Relaxed structures from a DFT study of these cases:
- pseudomorphic Nb on Rh(110)
- Nb (Im-3m)

They can include metastable forms and reference structures, such as a clean host or a free molecule. Learned potentials proposed many of the starting structures, and made any amorphous part.

Whole layers (NbRh11, net moment 1.9 μB), relaxed in r2SCAN+rVV10 with the first 3 atoms held:
12
Lattice="2.6787 0 0 0 3.7882 0 0 0 35.4" pbc="T T F"
Rh 0 0 2
Rh 1.339 1.894 3.339
Rh 0 0 4.679
Rh 1.339 1.894 6.029
Rh 0 0 7.336
Rh 1.339 1.894 8.681
Rh 0 0 10.017
Rh 1.339 1.894 11.351
Rh 0 0 12.713
Rh 1.339 1.894 14.077
Rh 0 0 15.462
Nb 1.339 1.894 16.733

Whole layers (NbRh11, net moment 0.6 μB), relaxed in PBEsol with the first 3 atoms held:
12
Lattice="2.673 0 0 0 3.7802 0 0 0 35.3253" pbc="T T F"
Rh 0 0 1.996
Rh 1.337 1.89 3.332
Rh 0 0 4.669
Rh 1.337 1.89 6.013
Rh 0 0 7.318
Rh 1.337 1.89 8.661
Rh 0 0 9.993
Rh 1.337 1.89 11.327
Rh 0 0 12.683
Rh 1.337 1.89 14.045
Rh 0 0 15.416
Nb 1.337 1.89 16.688

Whole layers (NbRh11, net moment 0.5 μB), relaxed in rev-vdW-DF2 with the first 3 atoms held:
12
Lattice="2.6953 0 0 0 3.8117 0 0 0 35.6195" pbc="T T F"
Rh 0 0 2.012
Rh 1.348 1.906 3.36
Rh 0 0 4.708
Rh 1.348 1.906 6.065
Rh 0 0 7.379
Rh 1.348 1.906 8.733
Rh 0 0 10.076
Rh 1.348 1.906 11.421
Rh 0 0 12.789
Rh 1.348 1.906 14.164
Rh 0 0 15.553
Nb 1.348 1.906 16.819

Whole layers (NbRh11, net moment 0.7 μB), relaxed in RPBE with the first 3 atoms held:
12
Lattice="2.725 0 0 0 3.8538 0 0 0 36.0131" pbc="T T F"
Rh 0 0 2.035
Rh 1.363 1.927 3.397
Rh 0 0 4.76
Rh 1.363 1.927 6.134
Rh 0 0 7.461
Rh 1.363 1.927 8.828
Rh 0 0 10.189
Rh 1.363 1.927 11.546
Rh 0 0 12.929
Rh 1.363 1.927 14.324
Rh 0 0 15.741
Nb 1.363 1.927 16.989

Whole layers (Nb2Rh11), relaxed in PBEsol with the first 3 atoms held:
13
Lattice="2.673 0 0 0 3.7802 0 0 0 35.3253" pbc="T T F"
Rh 0 0 1.996
Rh 1.337 1.89 3.332
Rh 0 0 4.669
Rh 1.337 1.89 6.016
Rh 0 0 7.316
Rh 1.337 1.89 8.667
Rh 0 0 9.998
Rh 1.337 1.89 11.318
Rh 0 0 12.693
Rh 1.337 1.89 14.02
Rh 0 0 15.397
Nb 1.336 1.89 16.761
Nb 0 0 18.481

Whole layers (Nb2Rh11), relaxed in rev-vdW-DF2 with the first 3 atoms held:
13
Lattice="2.6953 0 0 0 3.8117 0 0 0 35.6195" pbc="T T F"
Rh 0 0 2.012
Rh 1.348 1.906 3.36
Rh 0 0 4.708
Rh 1.348 1.906 6.068
Rh 0 0 7.378
Rh 1.348 1.906 8.739
Rh 0 0 10.082
Rh 1.348 1.906 11.412
Rh 0 0 12.8
Rh 1.348 1.906 14.137
Rh 0 0 15.532
Nb 1.348 1.906 16.896
Nb 0 0 18.627

Whole layers (Nb2Rh11), relaxed in RPBE with the first 3 atoms held:
13
Lattice="2.725 0 0 0 3.8538 0 0 0 36.0131" pbc="T T F"
Rh 0 0 2.035
Rh 1.363 1.927 3.397
Rh 0 0 4.76
Rh 1.363 1.927 6.137
Rh 0 0 7.459
Rh 1.363 1.927 8.836
Rh 0.001 0 10.194
Rh 1.363 1.927 11.537
Rh 0.001 0 12.943
Rh 1.363 1.927 14.295
Rh 0.001 0 15.711
Nb 1.363 1.927 17.079
Nb 0.001 0 18.819

Whole layers (Nb2Rh11, net moment 1.1 μB), relaxed in r2SCAN+rVV10 with the first 3 atoms held:
13
Lattice="2.6787 0 0 0 3.7882 0 0 0 35.4" pbc="T T F"
Rh 0 0 2
Rh 1.339 1.894 3.339
Rh 0 0 4.679
Rh 1.339 1.894 6.033
Rh 2.678 0 7.333
Rh 1.339 1.894 8.69
Rh 2.678 0 10.022
Rh 1.338 1.894 11.343
Rh 2.677 0 12.725
Rh 1.338 1.894 14.053
Rh 2.677 0 15.432
Nb 1.338 1.894 16.807
Nb 2.677 0 18.565

Whole layers (Nb2Rh11, net moment 2.6 μB), relaxed in r2SCAN+rVV10 with the first 3 atoms held:
13
Lattice="2.6787 0 0 0 3.7882 0 0 0 35.4" pbc="T T F"
Rh 0 0 2
Rh 1.339 1.894 3.339
Rh 0 0 4.679
Rh 1.339 1.894 6.033
Rh 0 0 7.336
Rh 1.339 1.894 8.687
Rh 0 0 10.027
Rh 1.339 1.894 11.343
Rh 0 0 12.717
Rh 1.339 1.894 14.045
Rh 0 0 15.452
Nb 1.339 1.894 16.755
Nb 1.339 0 18.7

Whole layers (Nb2Rh11, net moment 1.1 μB), relaxed in r2SCAN+rVV10 with the first 3 atoms held:
13
Lattice="2.6787 0 0 0 3.7882 0 0 0 35.4" pbc="T T F"
Rh 0 0 2
Rh 1.339 1.894 3.339
Rh 0 0 4.679
Rh 1.339 1.894 6.031
Rh 0 0 7.338
Rh 1.339 1.894 8.691
Rh 0 0 10.021
Rh 1.339 1.894 11.354
Rh 0 0 12.703
Rh 1.339 1.894 14.067
Rh 0 0 15.354
Nb 0 1.894 17.02
Nb 1.339 0 18.757

Whole layers (Nb2Rh11, net moment 0.7 μB), relaxed in r2SCAN+rVV10 with the first 3 atoms held:
13
Lattice="2.6787 0 0 0 3.7882 0 0 0 35.4" pbc="T T F"
Rh 0 0 2
Rh 1.339 1.894 3.339
Rh 0 0 4.679
Rh 1.339 1.894 6.031
Rh 0 0 7.335
Rh 1.339 1.894 8.693
Rh 0 0 10.021
Rh 1.339 1.894 11.355
Rh 0 0 12.714
Rh 1.339 1.894 14.064
Rh 0 0 15.366
Nb 0 1.894 16.953
Nb 0 0 18.85

Whole layers (Nb3Rh11, net moment 1.7 μB), relaxed in r2SCAN+rVV10 with the first 3 atoms held:
14
Lattice="2.6787 0 0 0 3.7882 0 0 0 35.4" pbc="T T F"
Rh 0 0 2
Rh 1.339 1.894 3.339
Rh 0 0 4.679
Rh 1.34 1.894 6.033
Rh 0 0 7.335
Rh 1.34 1.894 8.689
Rh 0.001 0 10.021
Rh 1.34 1.894 11.346
Rh 0 0 12.723
Rh 1.34 1.894 14.059
Rh 0 0 15.453
Nb 1.34 1.894 16.797
Nb 0 0 18.594
Nb 1.338 1.894 20.291

Whole layers (Nb3Rh11), relaxed in PBEsol with the first 3 atoms held:
14
Lattice="2.673 0 0 0 3.7802 0 0 0 35.3253" pbc="T T F"
Rh 0 0 1.996
Rh 1.337 1.89 3.332
Rh 0 0 4.669
Rh 1.336 1.89 6.016
Rh 0 0 7.317
Rh 1.336 1.89 8.666
Rh 0 0 9.998
Rh 1.335 1.89 11.32
Rh 2.672 0 12.69
Rh 1.335 1.89 14.026
Rh 0.001 0 15.413
Nb 1.333 1.89 16.75
Nb 2.53 0 18.513
Nb 1.002 1.89 20.157

Whole layers (Nb3Rh11), relaxed in rev-vdW-DF2 with the first 3 atoms held:
14
Lattice="2.6953 0 0 0 3.8117 0 0 0 35.6195" pbc="T T F"
Rh 0 0 2.012
Rh 1.348 1.906 3.36
Rh 0 0 4.708
Rh 1.347 1.906 6.068
Rh 0 0 7.379
Rh 1.347 1.906 8.738
Rh 0 0 10.081
Rh 1.346 1.906 11.414
Rh 2.694 0 12.796
Rh 1.346 1.906 14.144
Rh 0.002 0 15.55
Nb 1.345 1.906 16.885
Nb 2.542 0 18.655
Nb 0.988 1.906 20.305

Whole layers (Nb3Rh11, net moment 0.1 μB), relaxed in RPBE with the first 3 atoms held:
14
Lattice="2.725 0 0 0 3.8538 0 0 0 36.0131" pbc="T T F"
Rh 0 0 2.035
Rh 1.363 1.927 3.397
Rh 0 0 4.76
Rh 1.363 1.927 6.136
Rh 0 0 7.459
Rh 1.362 1.927 8.835
Rh 0 0 10.193
Rh 1.362 1.927 11.539
Rh 0 0 12.939
Rh 1.363 1.927 14.301
Rh 0 0 15.735
Nb 1.363 1.927 17.064
Nb 2.725 0 18.863
Nb 1.361 1.927 20.527

Whole layers (Nb3Rh11, net moment 1.6 μB), relaxed in r2SCAN+rVV10 with the first 3 atoms held:
14
Lattice="2.6787 0 0 0 3.7882 0 0 0 35.4" pbc="T T F"
Rh 0 0 2
Rh 1.339 1.894 3.339
Rh 0 0 4.679
Rh 1.339 1.894 6.032
Rh 0 0 7.334
Rh 1.339 1.894 8.688
Rh 0 0 10.021
Rh 1.339 1.894 11.345
Rh 2.678 0 12.722
Rh 1.339 1.894 14.058
Rh 0.003 0 15.45
Nb 1.342 1.894 16.797
Nb 2.578 0 18.588
Nb 1.112 1.894 20.278

Whole layers (Nb3Rh11, net moment 1.7 μB), relaxed in r2SCAN+rVV10 with the first 3 atoms held:
14
Lattice="2.6787 0 0 0 3.7882 0 0 0 35.4" pbc="T T F"
Rh 0 0 2
Rh 1.339 1.894 3.339
Rh 0 0 4.679
Rh 1.339 1.894 6.032
Rh 0 0 7.336
Rh 1.339 1.894 8.688
Rh 0 0 10.026
Rh 1.339 1.894 11.344
Rh 0 0 12.722
Rh 1.339 1.894 14.054
Rh 0 0 15.442
Nb 1.339 1.894 16.761
Nb 1.339 0 18.693
Nb 1.339 1.894 20.551

Whole layers (Nb3Rh11, net moment 1.6 μB), relaxed in r2SCAN+rVV10 with the first 3 atoms held:
14
Lattice="2.6787 0 0 0 3.7882 0 0 0 35.4" pbc="T T F"
Rh 0 0 2
Rh 1.339 1.894 3.339
Rh 0 0 4.679
Rh 1.339 1.894 6.032
Rh 0 0 7.334
Rh 1.34 1.894 8.689
Rh 2.678 0 10.021
Rh 1.34 1.894 11.346
Rh 0.001 0 12.722
Rh 1.341 1.894 14.058
Rh 2.676 0 15.451
Nb 1.341 1.894 16.797
Nb 0.117 0 18.588
Nb 1.598 1.894 20.276

Whole layers (Nb3Rh11, net moment 2.4 μB), relaxed in r2SCAN+rVV10 with the first 3 atoms held:
14
Lattice="2.6787 0 0 0 3.7882 0 0 0 35.4" pbc="T T F"
Rh 0 0 2
Rh 1.339 1.894 3.339
Rh 0 0 4.679
Rh 1.339 1.894 6.031
Rh 0 0 7.34
Rh 1.339 1.894 8.693
Rh 0 0 10.022
Rh 1.339 1.894 11.357
Rh 0 0 12.712
Rh 1.339 1.894 14.061
Rh 0 0 15.376
Nb 0 1.894 16.969
Nb 1.339 0 18.634
Nb 1.339 1.894 20.518

Whole layers (Nb3Rh11, net moment 1.7 μB), relaxed in r2SCAN+rVV10 with the first 3 atoms held:
14
Lattice="2.6787 0 0 0 3.7882 0 0 0 35.4" pbc="T T F"
Rh 0 0 2
Rh 1.339 1.894 3.339
Rh 0 0 4.679
Rh 1.339 1.894 6.03
Rh 0 0 7.339
Rh 1.339 1.894 8.692
Rh 0 0 10.02
Rh 1.339 1.894 11.36
Rh 0 0 12.702
Rh 1.339 1.894 14.062
Rh 0 0 15.383
Nb 0 1.894 16.972
Nb 0 0 18.986
Nb 1.339 1.894 20.628

Whole layers (Nb3Rh11, net moment 2.3 μB), relaxed in r2SCAN+rVV10 with the first 3 atoms held:
14
Lattice="2.6787 0 0 0 3.7882 0 0 0 35.4" pbc="T T F"
Rh 0 0 2
Rh 1.339 1.894 3.339
Rh 0 0 4.679
Rh 1.339 1.894 6.028
Rh 0 0 7.341
Rh 1.339 1.894 8.69
Rh 0 0 10.018
Rh 1.339 1.894 11.359
Rh 0 0 12.699
Rh 1.339 1.894 14.062
Rh 0 0 15.379
Nb 0 1.894 16.984
Nb 0 0 18.948
Nb 0 1.894 20.815

Whole layers (NbRh11, net moment 1.1 μB), relaxed in r2SCAN+rVV10 with the first 3 atoms held:
12
Lattice="2.6787 0 0 0 3.7882 0 0 0 35.4" pbc="T T F"
Rh 0 0 2
Rh 1.339 1.894 3.339
Rh 0 0 4.679
Rh 1.339 1.894 6.025
Rh 0 0 7.342
Rh 1.339 1.894 8.685
Rh 0 0 10.016
Rh 1.339 1.894 11.388
Rh 0 0 12.723
Rh 1.339 1.894 14.069
Nb 0 0 15.473
Rh 1.339 1.894 16.829

Whole layers (NbRh11), relaxed in PBEsol with the first 3 atoms held:
12
Lattice="2.673 0 0 0 3.7802 0 0 0 35.3253" pbc="T T F"
Rh 0 0 1.996
Rh 1.337 1.89 3.332
Rh 0 0 4.669
Rh 1.337 1.89 6.008
Rh 0 0 7.323
Rh 1.337 1.89 8.662
Rh 0 0 9.991
Rh 1.337 1.89 11.358
Rh 0 0 12.692
Rh 1.337 1.89 14.032
Nb 0 0 15.437
Rh 1.337 1.89 16.774

Whole layers (NbRh11), relaxed in rev-vdW-DF2 with the first 3 atoms held:
12
Lattice="2.6953 0 0 0 3.8117 0 0 0 35.6195" pbc="T T F"
Rh 0 0 2.012
Rh 1.348 1.906 3.36
Rh 0 0 4.708
Rh 1.348 1.906 6.06
Rh 0 0 7.385
Rh 1.348 1.906 8.736
Rh 0 0 10.076
Rh 1.348 1.906 11.455
Rh 0 0 12.8
Rh 1.348 1.906 14.153
Nb 0 0 15.56
Rh 1.348 1.906 16.915

Whole layers (NbRh11), relaxed in RPBE with the first 3 atoms held:
12
Lattice="2.725 0 0 0 3.8538 0 0 0 36.0131" pbc="T T F"
Rh 0 0 2.035
Rh 1.363 1.927 3.397
Rh 0 0 4.76
Rh 1.363 1.927 6.129
Rh 0 0 7.467
Rh 1.363 1.927 8.832
Rh 0 0 10.188
Rh 1.363 1.927 11.584
Rh 0 0 12.944
Rh 1.363 1.927 14.316
Nb 0 0 15.723
Rh 1.363 1.927 17.096
